Relaxed structures from a DFT study of O on As's site at the As core of the 90° Shockley partial in GaAs (F-43m)

They can include metastable forms and reference structures, such as a clean host or a free molecule. Learned potentials proposed many of the starting structures, and made any amorphous part.

The defect in the dipole's cell (As287Ga288O, charge -1), relaxed in r2SCAN:
576
Lattice="19.6274 -19.6999 0.0151 21.968 19.6999 -0.0305 0 0 16.0337" pbc="T T T"
Ga 22.718 -15.995 0.011
As 22.622 -13.536 0.01
Ga 17.997 -12.71 0.01
Ga 24.903 -12.674 0.007
As 10.975 -10.269 0.016
As 17.969 -10.249 0.009
As 24.878 -10.231 0.009
Ga 20.29 -9.432 0.009
Ga 27.179 -9.425 0.004
As 20.326 -6.975 0.012
As 27.206 -6.984 0.012
Ga 8.594 -6.118 0.015
Ga 15.7 -6.14 0.004
Ga 22.642 -6.148 0.012
As 29.562 -3.768 -0.001
As 8.5 -3.659 0.018
As 15.831 -3.682 0.001
Ga 3.804 -2.867 0.011
Ga 18.193 -2.869 0.006
As 18.525 -0.425 0.007
Ga 1.111 0.415 0.017
Ga 20.845 0.422 -0.007
As 35.439 2.819 -0.007
As 21.136 2.87 0.004
As 14.353 3.008 -0.003
Ga 30.546 3.546 0.035
Ga 23.471 3.699 0
Ga 16.638 3.75 0.006
As 30.592 6.057 0.01
As 16.708 6.185 0.01
As 23.581 6.157 0.002
Ga 32.923 6.933 -0.014
Ga 19.002 6.991 0.003
Ga 25.915 6.967 0.003
As 12.124 9.441 -0.015
As 19.021 9.438 0.004
As 25.947 9.43 -0.002
Ga 14.431 10.203 0.03
Ga 21.319 10.264 -0.006
Ga 28.274 10.253 0.004
As 21.277 12.719 -0.014
As 28.246 12.72 -0.01
Ga 16.689 13.477 -0.01
Ga 23.58 13.541 -0.016
Ga 29.515 -6.201 0.066
As 3.451 -0.414 0.075
Ga 7.906 0.402 0.059
As 14.416 12.634 0.076
Ga 31.863 -3.055 0.2
Ga 13.881 0.625 0.275
As 32.375 -0.657 0.622
Ga 11.638 0.615 1.308
As 34.677 -0.613 1.706
Ga 12.177 -6.051 1.944
As 12.241 -3.566 1.855
As 28.716 -0.463 1.927
As 10.964 2.939 1.9
As 16.98 -16.819 2.002
Ga 19.282 -15.986 2.012
As 19.168 -13.533 2.011
As 26.042 -13.504 1.994
Ga 14.463 -12.751 2.011
Ga 21.473 -12.714 2.012
As 14.464 -10.266 2.007
As 21.438 -10.259 2.012
As 28.304 -10.255 1.999
Ga 30.616 -9.51 2.018
Ga 9.815 -9.397 2.023
Ga 16.798 -9.434 2.015
Ga 23.738 -9.43 2.015
As 30.612 -7.09 2.043
As 16.839 -6.965 2.022
As 23.77 -6.979 2.014
As 9.828 -6.902 2.014
Ga 19.177 -6.152 2.016
Ga 26.075 -6.17 2.008
As 5.018 -3.671 2.025
As 19.319 -3.694 2.017
As 26.169 -3.718 1.996
Ga 35.101 -3.021 1.989
Ga 21.663 -2.861 1.992
Ga 28.466 -2.911 1.987
Ga 14.685 -2.805 1.986
As 21.926 -0.411 2.014
Ga 17.494 0.41 2.04
Ga 24.263 0.423 1.974
Ga 39.296 0.429 1.969
As 4.234 2.872 2
As 17.711 2.867 2.011
As 24.623 2.864 1.999
Ga 27.01 3.637 1.976
Ga 34.141 3.56 1.988
Ga 20.015 3.697 2.012
Ga 6.487 3.755 1.964
Ga 13.205 3.832 1.974
As 27.086 6.115 1.996
As 34.093 6.065 1.985
As 20.125 6.153 2.009
As 13.262 6.253 2.005
Ga 29.436 6.921 2.018
Ga 8.699 7.015 1.953
Ga 15.573 6.981 2.016
Ga 22.435 6.984 2.006
As 15.582 9.413 2.029
As 22.47 9.443 2.003
As 29.463 9.416 2.005
Ga 17.869 10.242 2.009
Ga 24.787 10.266 2.001
As 17.833 12.689 2.004
As 24.759 12.729 1.994
Ga 20.117 13.523 1.995
Ga 27.077 13.566 1.998
As 19.994 15.974 1.97
Ga 22.275 16.812 1.974
As 21.975 19.271 1.985
Ga 32.898 -6.308 2.117
Ga 7.34 -2.791 2.064
As 15.202 -0.392 2.068
Ga 4.647 0.423 2.066
As 31.693 2.741 2.095
As 32.863 -3.885 2.223
As 7.031 -0.336 2.205
Ga 30.989 0.36 2.357
As 11.751 -0.356 3.639
Ga 35.7 0.405 3.827
Ga 11.19 -2.747 3.916
As 38.087 -0.431 3.896
Ga 27.64 0.393 3.914
Ga 9.852 3.806 3.93
As 20.436 -16.825 4.016
Ga 22.727 -15.995 4.022
As 15.673 -13.546 4.01
As 22.615 -13.544 4.017
Ga 17.995 -12.72 4.014
Ga 24.905 -12.721 4.013
As 10.981 -10.266 4.022
As 17.969 -10.26 4.015
As 24.863 -10.274 4.015
Ga 27.157 -9.477 4.008
Ga 13.303 -9.389 4.004
Ga 20.288 -9.441 4.016
As 20.327 -6.983 4.016
As 27.156 -7.045 4.014
As 13.325 -6.898 3.985
Ga 29.463 -6.332 4.035
Ga 22.639 -6.152 4.013
Ga 15.682 -6.108 4.025
Ga 8.672 -6.004 4.025
As 29.46 -3.922 3.973
As 36.234 -3.765 4.015
As 22.76 -3.698 4.008
As 15.786 -3.641 4.035
As 8.697 -3.494 4.031
Ga 3.775 -2.88 4.019
Ga 18.174 -2.851 4.024
Ga 25.069 -2.868 3.99
As 3.446 -0.423 4.02
As 25.333 -0.42 3.994
Ga 1.131 0.419 3.998
Ga 20.843 0.42 4.047
As 28.144 2.819 4.021
As 35.413 2.849 3.974
As 14.274 2.885 3.968
As 21.148 2.87 4.015
As 7.569 3.001 3.994
Ga 16.576 3.68 4.01
Ga 23.482 3.702 4.003
Ga 37.748 3.693 3.968
As 16.678 6.132 4.018
As 9.842 6.238 3.95
As 23.593 6.162 4.006
Ga 32.937 6.938 3.998
Ga 12.133 7.021 4.016
Ga 18.977 6.961 4.013
Ga 25.93 6.973 3.998
As 12.127 9.445 4.028
As 19.006 9.415 4.012
As 25.971 9.447 3.999
Ga 14.441 10.186 4.042
Ga 21.306 10.249 4.008
Ga 28.302 10.292 4.001
As 21.27 12.705 4.001
As 28.306 12.779 3.995
Ga 16.69 13.486 4.015
Ga 23.571 13.529 3.996
As 23.443 15.984 3.987
Ga 18.849 16.816 3.972
As 18.503 -0.406 4.093
Ga 14.047 0.407 4.057
Ga 30.571 3.592 4.095
As 30.595 6.084 4.053
As 14.429 12.611 4.075
Ga 31.671 -3.051 4.21
Ga 8.068 0.612 4.293
As 31.148 -0.647 4.69
Ga 10.305 0.605 5.334
As 28.872 -0.613 5.774
Ga 28.416 -3.008 5.938
As 34.808 -0.481 5.873
Ga 39.242 0.414 5.922
As 10.934 2.932 5.914
As 16.954 -16.828 6.01
Ga 19.265 -15.999 6.018
As 19.157 -13.542 6.022
As 26.04 -13.5 6.032
Ga 14.507 -12.705 6.015
Ga 21.465 -12.723 6.024
As 21.43 -10.266 6.023
As 28.307 -10.254 6.012
As 14.486 -10.235 6.006
Ga 30.608 -9.475 6.049
Ga 9.818 -9.396 6.026
Ga 16.817 -9.422 6.019
Ga 23.73 -9.441 6.017
As 16.859 -6.961 6.016
As 23.754 -6.991 6.021
As 9.828 -6.903 6.027
Ga 19.194 -6.151 6.022
Ga 26.057 -6.198 6.014
Ga 12.175 -6.052 6.009
As 26.126 -3.752 6.007
As 4.995 -3.702 6.013
As 19.329 -3.696 6.022
As 12.23 -3.563 6.008
Ga 21.666 -2.859 6.021
Ga 35.078 -2.944 6.003
Ga 7.302 -2.812 6.015
As 21.98 -0.413 6.034
Ga 24.298 0.438 6.014
As 4.23 2.878 6.016
As 17.691 2.864 6.022
As 24.618 2.881 6.017
Ga 13.221 3.732 5.986
Ga 20.009 3.686 6.015
Ga 26.981 3.685 6.002
Ga 34.235 3.68 6.02
Ga 6.494 3.759 6.024
As 20.12 6.146 6.016
As 27.079 6.149 6.015
As 34.155 6.147 6.001
As 13.244 6.186 6.018
Ga 8.704 7.008 5.972
Ga 15.553 6.951 6.023
Ga 22.434 6.973 6.011
Ga 29.425 6.962 6.034
As 15.575 9.387 6.04
As 22.468 9.432 6.009
As 29.457 9.443 6.015
Ga 17.864 10.226 6.017
Ga 24.786 10.249 6.004
As 17.834 12.672 6.012
As 24.751 12.71 5.998
Ga 20.112 13.53 6.002
Ga 27.066 13.542 5.994
As 19.983 15.987 5.996
Ga 22.27 16.823 5.993
As 21.972 19.284 5.963
As 30.602 -7.047 6.064
Ga 32.905 -6.302 6.082
As 32.87 -3.874 6.133
Ga 14.644 -2.777 6.062
As 6.75 -0.4 6.099
Ga 4.47 0.414 6.058
Ga 17.316 0.419 6.09
As 31.91 2.813 6.107
As 14.922 -0.325 6.208
Ga 32.572 0.426 6.339
As 10.196 -0.384 7.642
Ga 10.813 -2.773 7.915
Ga 27.9 0.411 7.935
Ga 35.913 0.365 7.875
Ga 9.868 3.783 7.934
As 20.427 -16.825 8.026
Ga 22.717 -15.994 8.029
As 15.678 -13.535 8.024
As 22.621 -13.536 8.028
Ga 17.999 -12.71 8.03
Ga 24.902 -12.673 8.023
As 10.982 -10.255 8.034
As 17.973 -10.247 8.029
As 24.876 -10.229 8.024
Ga 13.314 -9.416 8.014
Ga 20.294 -9.43 8.031
Ga 27.178 -9.431 8.013
As 20.335 -6.97 8.034
As 27.198 -6.984 8.02
As 13.356 -6.941 7.992
Ga 8.595 -6.118 8.033
Ga 15.706 -6.136 8.022
Ga 22.655 -6.147 8.033
As 29.587 -3.753 7.978
As 36.17 -3.783 8.032
As 8.501 -3.659 8.034
As 15.837 -3.679 8.019
As 22.785 -3.686 8.037
Ga 3.804 -2.866 8.03
Ga 18.2 -2.865 8.03
Ga 25.106 -2.845 8.011
As 18.538 -0.422 8.032
As 25.504 -0.409 7.959
As 38.219 -0.439 7.96
Ga 1.103 0.415 8.036
Ga 20.864 0.421 8.027
As 35.439 2.812 8.005
As 7.626 2.887 8.005
As 21.141 2.871 8.024
As 28.191 2.85 7.991
As 14.354 3.008 8.017
Ga 23.475 3.701 8.023
Ga 37.746 3.702 7.998
Ga 16.638 3.752 8.026
As 30.604 6.096 8.03
As 9.835 6.221 7.975
As 16.708 6.186 8.031
As 23.583 6.157 8.021
Ga 12.122 7.024 8.022
Ga 19.002 6.993 8.021
Ga 25.918 6.963 8.024
Ga 32.94 6.952 8.009
As 19.021 9.439 8.023
As 25.949 9.428 8.016
Ga 14.429 10.187 8.04
Ga 21.319 10.265 8.013
Ga 28.275 10.254 8.022
As 21.277 12.719 8.007
As 28.247 12.721 8.008
Ga 16.682 13.479 8.009
Ga 23.581 13.541 8.003
As 23.466 15.997 7.994
Ga 18.808 16.796 8.005
Ga 29.502 -6.21 8.068
As 3.446 -0.414 8.095
Ga 7.906 0.403 8.079
Ga 30.604 3.606 8.075
As 12.107 9.469 8.057
As 14.414 12.613 8.061
Ga 31.898 -3.017 8.186
Ga 13.879 0.625 8.295
As 32.428 -0.623 8.568
Ga 11.637 0.615 9.327
As 34.684 -0.613 9.745
Ga 28.371 -2.761 9.768
As 12.24 -3.567 9.872
As 10.964 2.939 9.919
As 16.977 -16.818 10.024
Ga 19.28 -15.984 10.032
As 19.171 -13.529 10.031
As 26.046 -13.489 10.013
Ga 14.467 -12.748 10.03
Ga 21.478 -12.707 10.032
As 14.468 -10.263 10.026
As 21.449 -10.251 10.033
As 28.301 -10.228 10.022
Ga 9.818 -9.396 10.044
Ga 16.802 -9.431 10.034
Ga 23.753 -9.419 10.037
As 16.845 -6.961 10.041
As 23.788 -6.965 10.039
As 9.829 -6.901 10.032
Ga 26.102 -6.175 10.035
Ga 12.178 -6.05 9.962
Ga 19.184 -6.148 10.038
As 5.021 -3.67 10.042
As 19.322 -3.688 10.045
Ga 14.684 -2.806 10.002
Ga 21.664 -2.849 10.041
As 21.995 -0.405 10.027
Ga 24.366 0.422 10.006
Ga 39.27 0.426 9.985
As 4.237 2.879 10.018
As 17.713 2.868 10.029
As 24.641 2.87 10.018
Ga 27.02 3.643 10.039
Ga 34.147 3.561 10.011
Ga 20.017 3.7 10.03
Ga 6.49 3.766 9.983
Ga 13.205 3.831 9.993
As 27.094 6.12 10.021
As 34.101 6.067 10.004
As 20.126 6.155 10.025
As 13.265 6.252 10.03
Ga 29.441 6.931 10.048
Ga 8.702 7.033 9.976
Ga 15.573 6.987 10.035
Ga 22.437 6.984 10.025
As 15.579 9.42 10.048
As 22.472 9.443 10.019
As 29.464 9.423 10.024
Ga 17.867 10.246 10.027
Ga 24.788 10.266 10.018
As 17.824 12.692 10.024
As 24.76 12.728 10.011
Ga 20.109 13.525 10.012
Ga 27.078 13.567 10.016
As 19.99 15.976 9.998
Ga 22.271 16.816 9.994
As 21.958 19.275 9.999
Ga 30.579 -9.407 10.082
As 30.552 -6.941 10.139
Ga 32.891 -6.341 10.082
As 26.184 -3.712 10.059
Ga 34.992 -3.033 10.061
Ga 7.342 -2.79 10.081
As 15.204 -0.394 10.083
As 28.819 -0.406 10.052
Ga 4.646 0.427 10.083
Ga 17.494 0.412 10.056
As 31.709 2.759 10.117
As 32.741 -3.953 10.234
As 7.029 -0.335 10.223
Ga 31.139 0.351 10.367
As 11.75 -0.358 11.654
Ga 11.189 -2.749 11.932
As 38.079 -0.427 11.927
Ga 35.676 0.386 11.894
Ga 9.854 3.812 11.947
As 20.444 -16.814 12.033
Ga 22.737 -15.977 12.039
As 15.671 -13.549 12.029
As 22.636 -13.518 12.035
Ga 17.993 -12.719 12.033
Ga 24.929 -12.676 12.032
As 10.981 -10.271 12.04
As 17.973 -10.258 12.033
As 24.912 -10.213 12.036
Ga 13.302 -9.392 12.022
Ga 20.293 -9.436 12.035
Ga 27.218 -9.376 12.032
As 20.337 -6.977 12.035
As 13.324 -6.9 12.001
Ga 15.68 -6.108 12.042
Ga 22.652 -6.143 12.041
Ga 8.672 -6.004 12.043
As 36.2 -3.761 12.042
As 22.793 -3.69 12.036
As 8.697 -3.495 12.048
Ga 3.777 -2.877 12.033
Ga 18.165 -2.848 12.042
As 3.442 -0.42 12.034
As 25.426 -0.41 12.039
Ga 1.125 0.426 12.01
Ga 20.861 0.421 12.049
As 35.404 2.838 12
As 14.278 2.877 11.98
As 21.151 2.872 12.028
As 7.571 3.006 12.01
Ga 16.576 3.684 12.026
Ga 23.488 3.698 12.027
Ga 37.735 3.689 11.99
As 16.68 6.138 12.035
As 9.843 6.246 11.967
As 23.596 6.16 12.022
Ga 32.937 6.929 12.02
Ga 12.13 7.039 12.027
Ga 18.979 6.963 12.028
Ga 25.931 6.975 12.021
As 19.008 9.415 12.026
As 25.971 9.449 12.017
As 12.125 9.47 12.039
Ga 21.307 10.25 12.023
Ga 28.303 10.292 12.022
As 21.268 12.705 12.015
As 28.306 12.78 12.013
Ga 16.671 13.492 12.031
Ga 23.569 13.531 12.011
As 23.448 15.986 12
Ga 18.822 16.823 11.986
As 27.251 -6.903 12.054
As 15.78 -3.641 12.052
Ga 25.107 -2.842 12.073
As 18.515 -0.405 12.099
Ga 14.047 0.401 12.07
As 28.158 2.801 12.062
Ga 30.563 3.583 12.126
As 30.597 6.079 12.073
Ga 14.441 10.208 12.06
As 14.408 12.629 12.086
Ga 29.512 -5.924 12.17
Ga 31.437 -3.179 12.23
As 32.131 -0.881 12.155
Ga 27.79 0.339 12.168
Ga 8.069 0.615 12.308
O 29.637 -3.964 12.407
Ga 10.306 0.606 13.349
Ga 28.648 -2.993 13.874
Ga 39.246 0.413 13.943
As 10.936 2.931 13.927
As 16.954 -16.827 14.027
Ga 19.265 -15.997 14.034
As 19.162 -13.539 14.038
As 26.046 -13.489 14.048
Ga 14.488 -12.723 14.032
Ga 21.47 -12.716 14.039
As 21.44 -10.259 14.039
As 14.477 -10.248 14.022
As 28.312 -10.234 14.031
Ga 9.816 -9.401 14.043
Ga 16.809 -9.429 14.034
Ga 23.743 -9.427 14.035
Ga 30.6 -9.431 14.04
As 16.853 -6.967 14.03
As 23.769 -6.979 14.044
As 9.826 -6.906 14.044
Ga 19.188 -6.152 14.036
Ga 26.067 -6.164 14.046
Ga 12.173 -6.054 14.025
As 4.996 -3.701 14.029
As 19.323 -3.698 14.032
As 26.286 -3.738 13.996
As 12.227 -3.565 14.025
Ga 21.661 -2.863 14.035
Ga 35.023 -2.899 14.002
Ga 7.303 -2.811 14.03
As 29.116 -0.58 13.982
As 21.971 -0.416 14.038
As 34.803 -0.449 13.979
Ga 24.291 0.427 14.028
As 4.234 2.884 14.031
As 17.691 2.864 14.035
As 24.62 2.874 14.034
Ga 34.19 3.627 14.039
Ga 13.226 3.725 13.993
Ga 20.009 3.686 14.028
Ga 26.99 3.68 14.039
Ga 6.496 3.767 14.038
As 20.121 6.146 14.031
As 27.078 6.146 14.033
As 34.136 6.11 14.022
As 13.251 6.177 14.014
Ga 8.708 7.022 13.985
Ga 15.553 6.961 14.039
Ga 22.435 6.972 14.026
As 22.468 9.431 14.024
As 29.457 9.437 14.033
Ga 17.866 10.227 14.03
Ga 24.785 10.251 14.02
As 17.831 12.672 14.022
As 24.75 12.712 14.013
Ga 20.109 13.532 14.015
Ga 27.066 13.543 14.011
As 19.987 15.988 13.995
Ga 22.273 16.826 14.001
As 21.976 19.288 13.981
As 30.608 -6.989 14.079
Ga 32.919 -6.279 14.128
As 32.813 -3.866 14.143
Ga 14.639 -2.778 14.078
As 6.75 -0.399 14.112
Ga 4.47 0.418 14.07
Ga 17.317 0.419 14.096
As 31.861 2.731 14.113
Ga 29.424 6.953 14.054
As 15.574 9.401 14.058
As 14.923 -0.327 14.22
Ga 32.389 0.286 14.266
As 10.197 -0.383 15.657
Ga 27.765 0.269 15.828
Ga 10.812 -2.773 15.932
Ga 35.952 0.388 15.911
Ga 9.868 3.782 15.946
As 20.428 -16.825 16.041
As 15.676 -13.533 16.039
Ga 13.307 -9.425 16.029
As 13.352 -6.948 16.008
As 36.191 -3.787 15.99
As 22.805 -3.697 16.022
Ga 25.142 -2.865 15.993
As 25.39 -0.427 16.018
As 38.244 -0.438 15.994
As 28.149 2.753 15.998
As 7.626 2.886 16.018
Ga 37.744 3.708 16.013
As 9.837 6.218 15.983
Ga 12.131 7.005 16.011
As 23.467 15.997 16.005
Ga 18.821 16.796 16.001
